Relaxed structures: Pmn21 Ag3AsS4(010) on I4/mcm TlInSe2(100)

1 cell of Ag3AsS4(010) on 1 of TlInSe2(100), with [001] along [001]; the film is strained by +4.7% and +4.5% in the plane and −5.5% along its normal. The learned potential PET-MAD placed the film on the substrate, for up to three pairs of terminations. DFT then relaxed up to 6 Å on each side of the interface, with the rest of the substrate held and the rest of the film rigid, and the same atoms of each slab alone.

The interface (24 Ag, 8 As, 12 In, 32 S, 24 Se and 12 Tl atoms), relaxed in r2SCAN+rVV10:
112
Lattice="6.8662 0 0 0 8.0701 0 0 0 64" pbc="T T F"
Se 6.859 1.442 7.405
Se 3.423 6.632 7.404
In 1.712 0.009 8.703
In 5.144 8.065 8.699
Tl 5.144 4.011 8.888
Tl 1.711 4.059 8.89
Se 3.433 1.412 10.143
Se 6.864 6.66 10.141
Se 0 2.636 11.412
Se 3.433 5.432 11.411
Tl 1.716 0 12.804
Tl 5.15 0 12.804
In 1.716 4.035 12.804
In 5.15 4.035 12.804
Se 3.433 2.634 14.206
Se 0 5.436 14.206
Se 0 1.401 15.438
Se 3.433 6.669 15.438
In 1.716 0 16.84
In 5.15 0 16.84
Tl 1.716 4.035 16.84
Tl 5.15 4.035 16.84
Se 3.433 1.401 18.241
Se 0 6.669 18.241
Se 0 2.634 19.473
Se 3.433 5.436 19.473
Tl 1.716 0 20.875
Tl 5.15 0 20.875
In 1.716 4.035 20.875
In 5.15 4.035 20.875
Se 3.433 2.634 22.276
Se 0 5.436 22.276
Se 0 1.401 23.508
Se 3.433 6.669 23.508
In 1.716 0 24.91
In 5.15 0 24.91
Tl 1.716 4.035 24.91
Tl 5.15 4.035 24.91
Se 3.436 1.387 26.325
Se 6.86 6.698 26.337
Se 0.06 2.545 27.518
Se 3.363 5.491 27.488
In 5.126 4.003 28.744
Tl 5.019 8.058 28.786
In 1.694 4.05 28.961
Tl 1.562 0.031 29.255
Se 3.491 2.687 30.249
Se 6.74 5.455 30.151
S 0.419 3.036 32.357
S 0.439 7.555 32.378
Ag 4.82 3.174 32.696
Ag 4.962 7.341 33.066
S 3.331 1.189 33.43
As 1.12 1.275 33.462
Ag 1.138 5.247 33.55
S 3.728 5.243 33.717
S 0.318 1.241 35.512
Ag 4.659 1.24 35.592
As 4.546 5.248 35.774
S 6.748 5.274 35.813
Ag 1.334 3.314 36.567
Ag 1.342 7.25 36.563
S 3.809 3.42 36.786
S 3.809 7.083 36.779
S 0.377 3.046 38.959
S 0.377 7.452 38.959
Ag 4.759 3.305 39.178
Ag 4.75 7.197 39.172
As 1.12 1.214 39.949
S 3.321 1.217 39.86
Ag 1.081 5.25 40.194
S 3.691 5.25 40.355
S 0.26 1.217 41.967
Ag 4.51 1.22 42.13
As 4.553 5.25 42.373
S 6.753 5.251 42.464
Ag 1.32 3.166 43.147
Ag 1.322 7.34 43.144
S 3.809 3.42 43.369
S 3.809 7.083 43.362
S 0.377 3.046 45.542
S 0.377 7.452 45.542
Ag 4.759 3.305 45.761
Ag 4.75 7.197 45.756
S 3.321 1.217 46.444
As 1.12 1.214 46.533
Ag 1.081 5.25 46.778
S 3.691 5.25 46.939
S 0.26 1.217 48.55
Ag 4.51 1.22 48.714
As 4.553 5.25 48.956
S 6.753 5.251 49.047
Ag 1.32 3.166 49.73
Ag 1.322 7.34 49.727
S 3.809 7.083 49.946
S 3.809 3.42 49.953
S 0.377 3.046 52.126
S 0.377 7.452 52.126
Ag 4.759 3.305 52.345
Ag 4.75 7.197 52.339
S 3.325 1.215 52.972
As 1.128 1.214 53.108
Ag 1.137 5.246 53.456
S 3.737 5.25 53.529
S 0.292 1.218 55.145
Ag 4.508 1.232 55.28
As 4.549 5.26 55.595
Ag 1.533 3.3 55.807
S 6.762 5.245 55.761
Ag 1.522 7.19 55.801
S 3.849 3.439 56.589
S 3.844 7.084 56.578

The strained slab of Pmn21 Ag3AsS4(010) alone (24 Ag, 8 As and 32 S atoms), relaxed in r2SCAN+rVV10:
64
Lattice="6.8662 0 0 0 8.0701 0 0 0 38.4" pbc="T T F"
S 0.422 3.059 7.112
S 0.423 7.483 7.095
S 3.346 1.218 7.938
Ag 4.969 3.149 7.868
Ag 4.98 7.353 7.869
As 1.123 1.233 8.097
Ag 1.111 5.283 8.371
S 3.726 5.258 8.495
S 0.324 1.221 10.164
Ag 4.603 1.224 10.214
As 4.555 5.256 10.539
S 6.753 5.253 10.652
Ag 1.34 3.227 11.296
Ag 1.338 7.28 11.292
S 3.812 3.426 11.529
S 3.813 7.089 11.522
S 0.38 3.053 13.702
S 0.38 7.458 13.702
Ag 4.763 3.312 13.921
Ag 4.753 7.204 13.915
S 3.324 1.224 14.603
As 1.124 1.22 14.692
Ag 1.085 5.257 14.937
S 3.695 5.256 15.099
S 0.263 1.223 16.71
Ag 4.514 1.226 16.873
As 4.556 5.256 17.116
S 6.757 5.258 17.207
Ag 1.323 3.173 17.89
Ag 1.325 7.346 17.887
S 3.812 3.426 18.112
S 3.813 7.089 18.106
S 0.38 3.053 20.285
S 0.38 7.458 20.286
Ag 4.763 3.312 20.504
Ag 4.753 7.204 20.499
S 3.324 1.224 21.187
As 1.124 1.22 21.276
Ag 1.085 5.257 21.521
S 3.695 5.256 21.682
S 0.263 1.223 23.293
Ag 4.514 1.226 23.457
As 4.556 5.256 23.7
S 6.757 5.258 23.79
Ag 1.323 3.173 24.473
Ag 1.325 7.346 24.47
S 3.812 3.426 24.696
S 3.813 7.089 24.689
S 0.38 3.053 26.869
S 0.38 7.458 26.869
Ag 4.763 3.312 27.088
Ag 4.753 7.204 27.082
S 3.329 1.222 27.715
As 1.131 1.22 27.852
Ag 1.14 5.253 28.199
S 3.74 5.256 28.272
S 0.296 1.224 29.888
Ag 4.511 1.238 30.023
As 4.553 5.267 30.338
S 6.765 5.251 30.504
Ag 1.525 7.196 30.544
Ag 1.537 3.307 30.55
S 3.853 3.445 31.331
S 3.848 7.091 31.321
